Relaxed point defects in Ca2Nb2O7 (P21)

Each is one defect in a periodic cell, named by the atoms that it adds and removes. Nearby atoms may have rearranged, and its site needn't be the most stable one. Unless it was free, the lattice is the bulk crystal's, which may come from another functional.

O in place of one Nb atom (Ca16Nb15O57, charge -5), loosely relaxed in r2SCAN:
88
Lattice="7.6773 -5.4834 -0.0001 7.6773 5.4834 -0.0001 -1.9418 0 13.2896" pbc="T T T"
O 10.797 1.31 0.679
O 3.071 1.261 0.804
O 6.36 -4.258 0.937
Ca 0.984 -0.05 0.893
Ca 8.646 0.067 0.909
O 6.38 1.179 0.974
O 7.046 -1.579 1.223
O 6.806 3.966 1.177
Ca 4.644 -0.375 1.427
Ca 12.377 -0.418 1.383
O 10.236 -1.427 1.499
O 2.608 -1.447 1.565
O 8.572 2.091 2.135
Nb 6.747 -3.064 2.33
Nb 10.594 2.329 2.282
Nb 6.714 2.456 2.327
O 8.597 -3.759 2.411
Nb 10.473 -3.017 2.375
O 4.854 -2.488 2.599
O 4.779 2.869 2.649
O 9.992 0.695 3.412
O 11.469 0.684 3.372
O 6.317 -4.829 3.639
O 3.51 0.451 3.581
O 6.425 0.696 3.695
O 10.283 -2.603 4.206
O 6.982 -2.21 4.247
O 7.169 3.285 4.207
O 2.698 -2.234 4.288
Ca 4.801 -3.351 4.971
Ca 4.679 2.269 4.983
Nb 2.897 -0.451 5.095
Nb 6.698 4.996 5.088
Nb 6.689 -0.464 5.154
O 1.018 0.042 5.242
O 12.639 -1.069 5.436
Ca 8.961 1.903 5.38
Ca 8.715 -2.987 5.641
O 4.798 -1.108 5.568
O 8.451 -0.26 5.675
O 6.336 -4.437 6.442
O 3.298 1.011 6.431
O 6.189 1.085 6.46
O 11.005 1.323 6.523
O 6.909 -1.787 7.029
O 2.532 -1.645 7.032
O 7.08 3.786 6.967
O 10.213 -1.846 7.1
Ca 12.253 -0.448 7.527
Ca 4.77 -0.49 7.779
O 8.607 1.701 7.811
O 8.61 -3.836 7.918
Nb 6.72 2.28 8.129
Ca 8.611 -0.558 8.192
Nb 10.55 2.247 8.168
Nb 6.696 -3.288 8.256
Ca 0.961 -0.598 8.343
Nb 2.856 2.246 8.341
O 4.778 2.711 8.311
O 4.78 -2.791 8.451
O 10.717 0.409 9.027
O 6.358 -5.086 9.062
O 3.097 0.394 9.059
O 6.47 0.462 9.06
O 7.233 -2.204 9.721
O 7.201 3.281 9.691
O 2.303 -2.161 9.766
O 10.002 -2.23 9.839
O 0.915 0.066 10.7
O 8.617 0.105 10.679
O 4.786 -1.014 10.784
O 4.753 4.437 10.812
Nb 6.69 -0.393 10.936
Nb 6.652 5.054 10.942
Nb 2.892 -0.433 10.984
Nb 10.569 -0.368 10.979
O 3.158 1.224 11.748
O 10.883 1.27 11.714
Ca 8.693 2.324 11.808
O 6.424 -4.407 12.044
Ca 8.689 -3.209 11.973
O 6.423 1.103 12.034
O 6.966 -1.602 12.347
Ca 4.809 -2.754 12.445
Ca 4.746 2.706 12.444
O 6.937 3.849 12.356
O 2.663 -1.512 12.531
O 10.285 -1.474 12.506

O in place of one Nb atom (Ca16Nb15O57, charge +2, atomic moments summing to 0.8 μB), loosely relaxed in r2SCAN:
88
Lattice="7.6773 -5.4834 -0.0001 7.6773 5.4834 -0.0001 -1.9418 0 13.2896" pbc="T T T"
O 10.75 1.247 0.783
O 2.908 1.721 0.792
O 6.482 -4.297 0.916
Ca 0.943 0.023 0.887
Ca 8.664 0.004 0.852
O 6.39 1.198 0.949
O 6.983 3.879 1.207
O 7.096 -1.608 1.265
Ca 12.461 -0.408 1.332
O 2.622 -1.401 1.484
Ca 4.735 -0.318 1.595
O 10.22 -1.702 1.66
O 10.302 -3.001 1.889
Nb 6.737 -3.084 2.314
Nb 6.83 2.391 2.309
Nb 10.554 2.451 2.251
O 8.672 1.789 2.53
O 4.813 -2.611 2.598
O 8.532 -3.932 2.817
O 4.92 3.102 2.845
O 11.16 0.587 3.448
O 6.309 -4.852 3.642
O 3.442 0.493 3.638
O 6.2 0.581 3.573
O 2.692 -2.318 4.246
O 6.938 -2.188 4.213
O 6.863 3.206 4.217
Ca 4.863 -3.222 4.949
Nb 2.921 -0.515 5.046
Nb 10.606 -0.226 5.011
O 8.667 0.047 5.033
Ca 4.722 2.15 4.983
Nb 6.714 -0.423 5.054
Nb 6.637 4.977 5.112
O 10.247 -2.225 5.239
O 0.938 -0.265 5.19
Ca 8.395 -3.433 5.414
O 4.833 -1.042 5.49
O 12.439 -1.001 5.469
Ca 8.616 2.397 5.55
O 6.38 1.03 6.347
O 10.937 1.114 6.28
O 6.361 -4.454 6.354
O 3.231 0.946 6.409
O 10.185 -1.79 6.666
O 7.073 -1.733 6.904
O 7.027 3.763 6.899
O 2.549 -1.758 6.981
O 8.641 -3.818 7.75
Ca 4.801 -0.521 7.742
Ca 12.512 -0.504 7.82
O 8.624 1.697 7.791
O 4.767 2.628 8.042
Nb 6.737 -3.21 8.203
O 4.795 -2.849 8.201
Nb 2.864 2.069 8.2
Nb 6.716 2.24 8.184
Ca 0.934 -0.59 8.311
Ca 8.611 -0.563 8.286
Nb 10.508 2.291 8.289
O 10.74 0.434 8.909
O 6.523 -4.991 9.021
O 6.464 0.471 9.02
O 3.12 0.429 9.065
O 10.075 -2.151 9.51
O 7.167 3.306 9.64
O 7.239 -2.181 9.677
O 2.346 -2.185 9.769
O 8.629 0.063 10.626
O 4.791 4.526 10.638
O 0.961 0.032 10.651
O 4.776 -0.955 10.76
Nb 10.598 -0.307 10.93
Nb -0.998 -0.365 10.952
Nb 6.666 -0.334 10.955
Nb 2.891 -0.366 11.099
Ca 8.654 -3.055 11.672
O 10.867 1.314 11.693
O 3.084 1.309 11.786
Ca 8.685 2.336 11.912
O 6.502 -4.341 12.032
O 6.468 1.151 12.05
O 6.977 -1.542 12.349
O 6.929 3.91 12.345
Ca 4.833 -2.741 12.408
O 10.349 -1.43 12.436
Ca 4.763 2.749 12.371
O 2.693 -1.44 12.616

O in place of one Nb atom (Ca16Nb15O57, charge -2, atomic moments summing to 0.9 μB), loosely relaxed in r2SCAN:
88
Lattice="7.6773 -5.4834 -0.0001 7.6773 5.4834 -0.0001 -1.9418 0 13.2896" pbc="T T T"
O 3.048 1.479 0.634
O 10.73 1.173 0.801
O 6.45 -4.328 0.918
Ca 8.617 -0.046 0.939
Ca 0.995 0.074 0.947
O 6.504 1.167 0.931
O 10.401 -1.818 1.175
O 7.081 3.897 1.177
O 6.996 -1.622 1.315
O 2.613 -1.478 1.464
Ca 12.474 -0.459 1.48
O 10.544 -3.057 1.649
Ca 4.786 -0.393 1.587
Nb 6.758 2.443 2.311
Nb 10.524 2.381 2.289
Nb 6.804 -3.188 2.385
O 8.681 1.729 2.602
O 4.753 -2.697 2.657
O 5.018 3.01 2.67
O 8.457 -3.892 2.755
O 3.461 0.384 3.578
O 11.034 0.549 3.569
O 6.21 0.573 3.611
O 13.801 0.53 3.651
O 2.635 -2.28 4.278
O 6.885 -2.218 4.29
O 10.282 -2.175 4.31
O 7.06 3.255 4.275
Ca 4.64 2.185 4.756
Ca 4.754 -3.307 4.97
Nb 10.549 -0.512 5.047
Nb 2.891 -0.491 5.059
Nb 6.654 -0.445 5.109
Nb 6.67 4.973 5.102
O 0.936 -0.086 5.2
O 8.6 -0.05 5.211
Ca 8.633 -3.246 5.392
O 12.465 -1.083 5.517
Ca 8.67 2.264 5.536
O 4.786 -1.076 5.559
O 3.221 1.06 6.332
O 6.334 -4.436 6.385
O 6.288 1.07 6.374
O 10.915 1.059 6.407
O 7.063 3.784 6.945
O 2.495 -1.724 6.955
O 7.059 -1.679 6.954
O 10.202 -1.678 6.975
O 8.619 -3.778 7.765
Ca 4.761 -0.431 7.774
Ca 12.425 -0.439 7.757
O 8.609 1.689 7.822
Nb 6.727 -3.198 8.167
O 4.785 -2.788 8.195
Nb 2.83 2.284 8.194
Nb 6.715 2.292 8.189
Nb 10.52 2.273 8.214
O 4.777 2.686 8.21
Ca 0.961 -0.537 8.306
Ca 8.64 -0.548 8.328
O 6.471 -4.982 9.032
O 3.072 0.49 9.001
O 6.471 0.496 9.048
O 10.754 0.482 9.036
O 2.356 -2.151 9.703
O 7.221 -2.183 9.68
O 10.028 -2.18 9.705
O 7.199 3.333 9.663
O 0.95 0.124 10.649
O 4.77 -0.948 10.718
O 8.63 0.036 10.699
O 4.795 4.531 10.712
Nb 6.657 -0.335 10.95
Nb -1.001 -0.326 10.952
Nb 2.899 -0.317 10.996
Nb 10.61 -0.3 10.997
Ca 8.68 -3.019 11.7
O 3.166 1.332 11.72
O 10.84 1.345 11.739
O 6.46 -4.314 12.035
Ca 8.692 2.343 11.991
O 6.485 1.154 12.054
O 6.887 -1.56 12.342
O 6.981 3.939 12.329
Ca 4.812 2.761 12.418
Ca 4.777 -2.711 12.494
O 2.668 -1.401 12.533
O 10.412 -1.429 12.499

O in place of one Nb atom (Ca16Nb15O57, charge -4, atomic moments summing to 0.9 μB), loosely relaxed in r2SCAN:
88
Lattice="7.6773 -5.4834 -0.0001 7.6773 5.4834 -0.0001 -1.9418 0 13.2896" pbc="T T T"
O 10.769 1.372 0.703
Ca 0.945 0.071 0.814
O 3.09 1.305 0.79
O 6.41 -4.268 0.923
Ca 8.655 0.04 0.865
O 6.519 1.203 0.979
O 6.983 -1.565 1.236
O 6.969 3.926 1.247
Ca 12.418 -0.389 1.377
Ca 4.727 -0.301 1.379
O 10.281 -1.374 1.549
O 2.574 -1.344 1.458
Nb 10.552 2.528 2.21
Nb 6.767 -3.066 2.339
O 8.611 -3.698 2.399
Nb 10.509 -2.997 2.372
Nb 6.785 2.445 2.388
O 8.7 1.842 2.45
O 4.802 -2.547 2.565
O 4.852 2.84 2.618
O 11.294 0.656 3.375
O 6.265 -4.837 3.591
O 3.5 0.434 3.559
O 6.375 0.677 3.695
O 10.088 0.285 3.889
O 10.329 -2.609 4.198
O 2.673 -2.261 4.225
O 6.957 -2.233 4.235
O 7.168 3.273 4.237
Ca 4.758 -3.358 4.938
Ca 4.713 2.253 4.987
Nb 2.887 -0.444 5.089
Nb 6.676 5.03 5.08
Nb 6.662 -0.478 5.158
O 1.005 0.046 5.192
O 12.615 -1.049 5.389
Ca 8.908 1.946 5.404
Ca 8.723 -2.975 5.636
O 4.775 -1.136 5.556
O 8.423 -0.273 5.672
O 6.331 -4.44 6.407
O 3.287 0.995 6.4
O 6.179 1.062 6.461
O 11.006 1.31 6.536
O 6.905 -1.795 7.025
O 2.506 -1.665 6.989
O 7.049 3.778 6.955
O 10.218 -1.841 7.106
Ca 12.236 -0.465 7.526
Ca 4.758 -0.493 7.778
O 8.595 1.704 7.808
O 8.606 -3.832 7.899
Nb 6.705 2.283 8.137
Ca 8.604 -0.549 8.192
Nb 10.542 2.24 8.167
Nb 6.686 -3.276 8.265
Ca 0.958 -0.601 8.325
O 4.768 2.698 8.314
Nb 2.835 2.255 8.359
O 4.777 -2.784 8.453
O 6.359 -5.1 9.018
O 10.715 0.414 9.036
O 3.092 0.401 9.051
O 6.469 0.455 9.057
O 7.23 -2.22 9.734
O 7.2 3.28 9.692
O 2.306 -2.152 9.756
O 9.996 -2.239 9.863
O 0.915 0.078 10.682
O 8.618 0.08 10.681
O 4.782 -1.001 10.781
O 4.751 4.449 10.797
Nb 6.681 -0.393 10.927
Nb 6.646 5.063 10.907
Nb 2.884 -0.42 10.978
Nb 10.571 -0.358 10.983
O 10.859 1.281 11.727
O 3.166 1.223 11.772
Ca 8.678 2.339 11.757
Ca 8.697 -3.178 11.932
O 6.418 -4.379 11.992
O 6.443 1.115 12.016
O 6.928 3.88 12.344
Ca 4.791 -2.741 12.426
O 6.955 -1.589 12.364
Ca 4.765 2.713 12.445
O 2.655 -1.498 12.532
O 10.331 -1.454 12.538

Ca in place of one O atom (Ca17Nb16O55, charge +2), loosely relaxed in r2SCAN:
88
Lattice="7.6773 -5.4834 -0.0001 7.6773 5.4834 -0.0001 -1.9418 0 13.2896" pbc="T T T"
Ca 8.671 0.181 0.499
O 3.081 1.281 0.757
O 10.744 1.322 0.751
O 6.462 -4.314 0.911
Ca 0.938 -0.007 0.869
O 6.497 1.176 0.915
Ca 12.377 -0.407 1.294
O 6.93 3.891 1.259
O 7.096 -1.589 1.417
Ca 4.758 -0.408 1.377
O 10.15 -1.462 1.555
O 2.572 -1.432 1.561
Nb 10.523 -3.149 2.279
Nb 6.737 2.389 2.326
Nb 10.502 2.416 2.294
Nb 6.705 -3.194 2.365
O 8.636 1.683 2.504
O 8.639 -3.75 2.563
O 4.789 2.752 2.645
O 4.776 -2.716 2.653
Ca 8.591 -0.675 3.085
O 3.395 0.627 3.619
O 6.471 0.549 3.688
O 10.788 0.571 3.686
O 13.849 0.633 3.676
O 7.085 -2.132 4.199
O 10.184 -2.133 4.208
O 6.964 3.286 4.23
O 2.636 -2.219 4.276
Ca 4.726 -3.297 5.008
Ca 4.799 2.189 4.984
Nb 2.872 -0.445 5.098
Nb 6.697 5.028 5.14
O 0.948 -0.045 5.188
Nb 6.625 -0.479 5.285
Nb 10.624 -0.484 5.259
Ca 8.642 2.307 5.546
Ca 8.644 -3.169 5.554
O 4.774 -1.069 5.56
O 12.485 -1.078 5.574
O 6.317 -4.43 6.397
O 3.257 1.036 6.373
O 6.442 1.116 6.354
O 10.821 1.076 6.398
O 7.087 -1.691 6.913
O 10.189 -1.703 6.936
O 7.076 3.815 6.942
O 2.519 -1.681 6.969
O 8.626 -3.776 7.792
O 8.626 1.743 7.835
Ca 4.682 -0.473 7.878
Ca 12.493 -0.465 7.908
O 4.787 -2.817 8.147
O 4.788 2.663 8.143
Nb 6.729 -3.213 8.205
Nb 6.74 2.322 8.219
Ca 8.662 -0.517 8.281
Nb 2.836 2.278 8.256
Nb 10.506 2.308 8.27
Ca 0.963 -0.522 8.352
O 6.48 0.49 8.938
O 10.765 0.508 9.016
O 6.513 -4.953 9.069
O 3.039 0.518 9.051
O 7.224 -2.131 9.642
O 10.048 -2.143 9.705
O 7.203 3.351 9.695
O 2.347 -2.147 9.752
O 4.76 -0.946 10.611
O 8.631 0.102 10.629
O 12.46 -0.925 10.676
O 0.953 0.061 10.711
Nb 6.652 -0.348 10.807
Nb -1.009 -0.342 10.986
Nb 2.902 -0.31 11.033
Nb 10.57 -0.288 10.985
O 6.433 1.205 11.833
O 3.151 1.322 11.777
O 10.845 1.326 11.765
Ca 8.7 2.403 11.803
Ca 8.667 -3.109 11.865
O 6.478 -4.317 12.057
O 6.905 -1.51 12.271
Ca 4.821 -2.712 12.415
Ca 4.762 2.788 12.374
O 6.915 3.92 12.375
O 10.339 -1.428 12.495
O 2.747 -1.433 12.554

Ca in place of one O atom (Ca17Nb16O55, charge +4), loosely relaxed in r2SCAN:
88
Lattice="7.6773 -5.4834 -0.0001 7.6773 5.4834 -0.0001 -1.9418 0 13.2896" pbc="T T T"
Ca 4.387 2.393 0.374
O 6.474 -4.359 0.911
Ca 0.738 -0.247 0.885
Ca 8.829 -0.201 0.878
O 6.231 1.118 0.92
O 10.78 1.201 0.862
O 6.731 3.726 1.234
O 7.068 -1.685 1.323
O 10.315 -1.995 1.367
O 2.669 -1.449 1.47
Ca 4.953 -0.653 1.696
Ca 12.451 -0.263 1.671
Nb 10.513 2.409 2.309
Nb 6.792 -3.217 2.351
Nb 6.762 2.228 2.382
O 8.656 -3.992 2.5
O 8.623 1.727 2.466
O 4.824 -2.785 2.617
O 4.681 2.597 2.688
Nb 10.364 -3.147 2.841
O 3.333 0.524 3.536
O 6.228 0.51 3.591
O 11.031 0.527 3.606
O 13.868 0.533 3.598
O 2.647 -2.271 4.236
O 6.999 -2.27 4.223
O 6.885 3.222 4.201
O 10.123 -2.206 4.387
Ca 4.816 -3.256 4.967
Nb 2.873 -0.517 5.144
Nb 6.734 -0.501 5.111
O 0.928 -0.098 5.119
Ca 4.867 2.185 5.139
Nb 6.666 4.991 5.105
Nb 10.57 -0.323 5.227
O 8.634 0.019 5.158
O 4.79 -1.002 5.462
O 12.439 -1.032 5.499
Ca 8.604 2.351 5.534
Ca 8.54 -3.256 5.664
O 3.151 1.061 6.323
O 6.368 -4.429 6.366
O 6.398 1.012 6.377
O 10.921 1.14 6.373
O 7.083 -1.699 6.85
O 2.491 -1.645 6.894
O 10.197 -1.63 6.919
O 7.061 3.796 6.869
Ca 4.779 -0.371 7.785
O 8.643 1.766 7.803
O 8.606 -3.71 7.895
Ca 12.471 -0.477 7.856
O 4.793 2.656 8.02
Nb 6.64 -3.17 8.147
O 4.751 -2.704 8.074
Nb 2.844 2.308 8.211
Nb 6.739 2.303 8.191
Ca 0.945 -0.488 8.286
Ca 8.627 -0.503 8.291
Nb 10.499 2.346 8.275
O 3.103 0.577 9.036
O 10.79 0.583 9.001
O 6.444 -4.879 9.071
O 6.478 0.567 9.061
O 7.119 -2.041 9.571
O 7.147 3.391 9.631
O 2.391 -2.051 9.72
O 10.079 -2.07 9.657
O 12.471 -0.926 10.649
O 0.932 0.057 10.591
O 8.658 0.092 10.653
O 4.773 -0.82 10.779
Nb -1.001 -0.348 10.946
Nb 2.887 -0.317 11.033
Nb 6.694 -0.283 10.951
Nb 10.612 -0.217 10.986
Ca 8.463 -3.076 11.089
O 2.938 1.424 11.74
O 10.87 1.424 11.704
O 6.571 -4.361 12.093
Ca 8.725 2.37 12.066
O 7.009 -1.603 12.242
O 6.559 1.123 12.164
Ca 4.941 2.701 12.175
O 6.907 3.885 12.333
Ca 4.878 -2.724 12.423
O 10.434 -1.306 12.525
O 2.698 -1.349 12.579

Ca in place of one O atom (Ca17Nb16O55, charge +3, atomic moments summing to 0.5 μB), loosely relaxed in r2SCAN:
88
Lattice="7.6773 -5.4834 -0.0001 7.6773 5.4834 -0.0001 -1.9418 0 13.2896" pbc="T T T"
Ca 8.672 0.185 0.499
O 3.078 1.282 0.759
O 10.745 1.317 0.759
O 6.465 -4.311 0.914
Ca 0.94 -0.016 0.878
O 6.498 1.171 0.92
Ca 12.379 -0.408 1.287
O 6.925 3.887 1.264
O 7.099 -1.586 1.422
Ca 4.762 -0.412 1.372
O 10.146 -1.463 1.553
O 2.581 -1.439 1.563
Nb 10.522 -3.148 2.271
Nb 6.735 2.384 2.325
Nb 10.508 2.41 2.295
Nb 6.711 -3.191 2.358
O 8.637 1.689 2.525
O 8.64 -3.748 2.579
O 4.785 -2.722 2.676
O 4.782 2.749 2.664
Ca 8.595 -0.663 3.08
O 3.394 0.623 3.626
O 6.468 0.535 3.704
O 10.797 0.555 3.705
O 13.852 0.628 3.682
O 7.12 -2.114 4.209
O 10.148 -2.115 4.217
O 6.962 3.29 4.235
O 2.638 -2.215 4.284
Ca 4.702 -3.324 5.012
Ca 4.823 2.164 4.985
Nb 2.854 -0.442 5.088
Nb 6.72 5.032 5.128
O 0.948 -0.03 5.159
Nb 6.559 -0.523 5.297
Nb 10.695 -0.528 5.277
Ca 8.644 -3.19 5.553
O 4.763 -1.086 5.561
O 12.495 -1.095 5.575
Ca 8.64 2.332 5.554
O 6.461 1.095 6.346
O 6.319 -4.435 6.39
O 3.256 1.033 6.364
O 10.795 1.056 6.393
O 7.135 -1.665 6.89
O 10.143 -1.678 6.91
O 7.088 3.82 6.924
O 2.507 -1.672 6.953
O 8.625 -3.767 7.785
O 8.625 1.746 7.823
Ca 4.669 -0.471 7.911
Ca 12.506 -0.461 7.948
O 4.79 -2.811 8.093
O 4.781 2.672 8.09
Nb 6.728 -3.215 8.201
Nb 2.833 2.276 8.248
Nb 6.735 2.321 8.211
Ca 8.664 -0.511 8.319
Nb 10.504 2.31 8.264
Ca 0.961 -0.521 8.357
O 6.478 0.506 8.936
O 10.767 0.528 9.02
O 6.52 -4.928 9.077
O 3.03 0.541 9.055
O 7.213 -2.119 9.623
O 2.355 -2.141 9.74
O 10.059 -2.131 9.684
O 7.188 3.357 9.679
O 4.757 -0.936 10.588
O 8.631 0.099 10.632
O 12.461 -0.916 10.662
O 0.953 0.051 10.711
Nb 6.647 -0.341 10.812
Nb -1.006 -0.343 11
Nb 2.901 -0.311 11.042
Nb 10.572 -0.285 10.995
O 6.432 1.209 11.836
O 3.144 1.32 11.786
O 10.841 1.325 11.779
Ca 8.701 2.4 11.811
Ca 8.664 -3.109 11.871
O 6.482 -4.318 12.066
O 6.898 -1.508 12.267
Ca 4.823 -2.716 12.406
Ca 4.759 2.786 12.372
O 6.912 3.916 12.38
O 10.34 -1.432 12.493
O 2.754 -1.437 12.555

Ca in place of one O atom (Ca17Nb16O55, charge +5, atomic moments summing to 0.9 μB), loosely relaxed in r2SCAN:
88
Lattice="7.6773 -5.4834 -0.0001 7.6773 5.4834 -0.0001 -1.9418 0 13.2896" pbc="T T T"
Ca 4.422 2.378 0.373
O 6.462 -4.344 0.905
Ca 0.709 -0.26 0.881
Ca 8.82 -0.177 0.889
O 6.264 1.11 0.922
O 10.779 1.219 0.859
O 7.075 -1.678 1.327
O 6.672 3.724 1.257
O 10.359 -2.002 1.362
O 2.673 -1.43 1.454
Ca 4.957 -0.639 1.689
Ca 12.444 -0.236 1.663
Nb 10.522 2.431 2.301
Nb 6.774 -3.204 2.351
Nb 6.787 2.216 2.395
O 8.641 -3.999 2.476
O 8.634 1.737 2.461
O 4.821 -2.769 2.619
O 4.653 2.543 2.687
Nb 10.332 -3.185 2.855
O 3.324 0.522 3.528
O 6.22 0.531 3.595
O 11.027 0.531 3.596
O 13.865 0.54 3.593
O 2.642 -2.265 4.23
O 7.001 -2.265 4.22
O 6.871 3.221 4.198
O 10.122 -2.22 4.385
Ca 4.814 -3.254 4.976
Nb 6.732 -0.501 5.117
O 0.925 -0.093 5.11
O 8.631 0.013 5.146
Nb 6.665 5 5.101
Nb 2.864 -0.527 5.166
Nb 10.569 -0.321 5.216
Ca 4.863 2.199 5.179
O 4.788 -0.995 5.457
O 12.436 -1.021 5.494
Ca 8.6 2.345 5.532
Ca 8.532 -3.253 5.677
O 3.144 1.058 6.33
O 6.373 -4.43 6.37
O 6.405 1.006 6.387
O 10.907 1.139 6.367
O 7.078 -1.698 6.85
O 2.486 -1.642 6.887
O 10.2 -1.634 6.918
O 7.057 3.796 6.867
Ca 4.787 -0.371 7.788
O 8.643 1.768 7.805
O 8.608 -3.703 7.91
Ca 12.476 -0.474 7.853
O 4.795 2.651 8.014
O 4.749 -2.707 8.06
Nb 6.638 -3.169 8.157
Nb 2.846 2.317 8.212
Nb 6.744 2.312 8.193
Ca 0.941 -0.485 8.285
Ca 8.625 -0.505 8.282
Nb 10.5 2.34 8.274
O 3.112 0.573 9.039
O 10.791 0.582 9.003
O 6.448 -4.875 9.078
O 6.475 0.573 9.075
O 7.113 -2.036 9.581
O 7.154 3.394 9.636
O 2.402 -2.058 9.721
O 10.086 -2.064 9.662
O 12.476 -0.929 10.634
O 0.936 0.046 10.598
O 8.665 0.083 10.653
O 4.788 -0.815 10.783
Nb -0.999 -0.352 10.949
Nb 6.715 -0.273 10.944
Nb 2.885 -0.319 11.024
Nb 10.625 -0.23 10.976
Ca 8.464 -3.087 11.095
O 2.943 1.418 11.733
O 10.868 1.414 11.714
O 6.575 -4.365 12.098
Ca 8.729 2.379 12.062
Ca 4.94 2.685 12.146
O 6.577 1.124 12.162
O 7.004 -1.602 12.266
O 6.891 3.88 12.338
Ca 4.878 -2.736 12.425
O 10.442 -1.322 12.505
O 2.721 -1.353 12.575

Ca in place of one Nb atom (Ca17Nb15O56, charge -3), loosely relaxed in r2SCAN:
88
Lattice="7.6773 -5.4834 -0.0001 7.6773 5.4834 -0.0001 -1.9418 0 13.2896" pbc="T T T"
Ca 0.929 -0.013 0.83
Ca 8.622 0.02 0.842
O 3.049 1.301 0.769
O 10.779 1.291 0.785
O 6.464 -4.318 0.939
O 6.464 1.142 0.932
O 6.931 -1.596 1.3
O 6.939 3.849 1.273
Ca 4.729 -0.398 1.448
Ca 12.42 -0.422 1.435
O 2.562 -1.444 1.547
O 10.229 -1.432 1.585
Nb 10.491 -3.086 2.295
Nb 10.511 2.399 2.293
Nb 6.734 -3.115 2.36
Nb 6.729 2.327 2.368
O 8.62 -3.738 2.538
O 8.64 1.761 2.53
O 4.781 -2.655 2.638
O 4.767 2.812 2.616
O 3.36 0.562 3.566
O 6.199 0.606 3.619
O 11.087 0.571 3.563
O 13.862 0.555 3.571
O 6.946 -2.272 4.241
O 6.961 3.226 4.227
O 2.637 -2.274 4.267
O 10.289 -2.286 4.283
Ca 4.763 -3.295 4.996
Nb 10.562 -0.475 5.042
O 8.651 -0.01 4.981
Ca 4.782 2.167 4.96
Nb 2.879 -0.475 5.07
O 0.945 -0.018 5.074
Nb 6.682 5.029 5.083
Nb 6.717 -0.49 5.166
O 4.781 -1.054 5.444
O 12.463 -1.08 5.425
Ca 8.618 2.298 5.541
Ca 8.601 -3.158 5.603
O 6.301 -4.5 6.302
O 3.28 0.991 6.337
O 10.887 1.003 6.327
O 6.334 1.081 6.328
O 7.176 -1.483 6.815
O 2.378 -1.698 6.874
O 10.21 -1.685 6.918
O 7.077 3.783 6.9
Ca 12.43 -0.469 7.713
Ca 4.791 -0.399 7.72
O 8.76 -3.836 7.764
O 8.595 1.658 7.766
O 4.612 -2.643 8.033
O 4.808 2.674 8.071
Nb 2.825 2.271 8.237
Nb 6.738 2.27 8.21
Nb 10.517 2.313 8.236
Ca 6.691 -3.219 8.286
Ca 0.932 -0.536 8.331
Ca 8.651 -0.563 8.373
O 6.426 0.517 9.05
O 10.795 0.528 9.025
O 6.438 -5.273 9.062
O 3.164 0.503 9.052
O 2.323 -2.128 9.716
O 10.127 -2.121 9.708
O 7.237 3.228 9.725
O 7.445 -1.972 9.927
O 0.957 0.099 10.682
O 8.667 0.209 10.703
O 4.773 -0.995 10.766
O 4.751 4.481 10.842
Nb 6.695 -0.481 10.931
Nb -1.044 -0.347 10.912
Nb 2.894 -0.312 11.016
Nb 10.564 -0.297 11.037
Ca 8.622 -3.092 11.802
O 3.16 1.33 11.755
O 10.889 1.338 11.767
Ca 8.618 2.334 11.842
O 6.439 -4.315 12
O 6.531 1.111 12.046
Ca 4.86 2.708 12.422
O 6.949 3.911 12.353
Ca 4.784 -2.705 12.468
O 6.886 -1.564 12.473
O 2.676 -1.413 12.55
O 10.275 -1.408 12.546

Ca in place of one Nb atom (Ca17Nb15O56, charge -2, atomic moments summing to 0.8 μB), loosely relaxed in r2SCAN:
88
Lattice="7.6773 -5.4834 -0.0001 7.6773 5.4834 -0.0001 -1.9418 0 13.2896" pbc="T T T"
Ca 0.922 -0.021 0.846
O 3.059 1.275 0.793
O 10.762 1.291 0.773
O 6.458 -4.308 0.925
Ca 8.618 0.009 0.891
O 6.465 1.152 0.939
O 6.948 -1.6 1.282
O 6.924 3.861 1.295
Ca 12.409 -0.412 1.443
O 10.229 -1.46 1.549
O 2.573 -1.445 1.523
Ca 4.741 -0.4 1.458
Nb 6.734 -3.113 2.348
Nb 10.491 -3.096 2.31
Nb 10.512 2.406 2.283
Nb 6.729 2.331 2.382
O 8.615 -3.741 2.546
O 8.64 1.769 2.54
O 4.781 -2.654 2.625
O 4.763 2.811 2.623
O 11.085 0.565 3.544
O 3.355 0.565 3.58
O 6.203 0.608 3.629
O 13.856 0.56 3.56
O 6.931 -2.261 4.235
O 6.955 3.222 4.244
O 2.643 -2.266 4.26
O 10.285 -2.278 4.277
Ca 4.76 -3.28 4.991
Nb 10.566 -0.468 5.026
O 8.651 -0.009 4.998
Ca 4.777 2.161 4.958
Nb 2.874 -0.475 5.077
O 0.935 -0.035 5.076
Nb 6.67 5.036 5.059
Nb 6.714 -0.494 5.167
O 12.459 -1.084 5.425
O 4.777 -1.043 5.46
Ca 8.63 2.299 5.527
Ca 8.592 -3.17 5.563
O 6.295 -4.507 6.295
O 3.266 1.01 6.346
O 10.884 1.004 6.324
O 6.326 1.078 6.351
O 7.187 -1.496 6.815
O 2.383 -1.695 6.879
O 10.216 -1.698 6.915
O 7.047 3.776 6.929
O 8.744 -3.864 7.727
Ca 12.438 -0.48 7.71
Ca 4.781 -0.386 7.729
O 8.599 1.688 7.762
O 4.625 -2.642 8.033
O 4.782 2.639 8.139
Ca 6.69 -3.242 8.242
Nb 2.787 2.263 8.214
Nb 6.729 2.279 8.191
Nb 10.529 2.318 8.231
Ca 0.933 -0.553 8.347
Ca 8.68 -0.5 8.291
O 6.485 0.449 9.043
O 3.127 0.498 9.042
O 10.794 0.519 9.011
O 6.444 -5.268 9.072
O 2.344 -2.139 9.724
O 9.964 -2.105 9.687
O 7.225 3.21 9.727
O 7.564 -2.107 10.04
O 4.826 -0.975 10.713
O 0.971 0.056 10.715
O 8.645 0.229 10.679
O 4.734 4.473 10.809
Nb -1.035 -0.356 10.915
Nb 2.925 -0.315 10.994
Nb 6.705 -0.315 10.959
Nb 10.575 -0.3 11.014
O 3.183 1.33 11.738
O 10.879 1.332 11.752
Ca 8.672 -3.132 11.938
Ca 8.674 2.393 11.862
O 6.447 -4.329 12.01
O 6.492 1.152 12.093
Ca 4.803 -2.702 12.441
O 6.889 -1.541 12.4
O 6.917 3.895 12.356
O 2.723 -1.416 12.533
O 10.289 -1.405 12.534
Ca 4.803 2.763 12.461
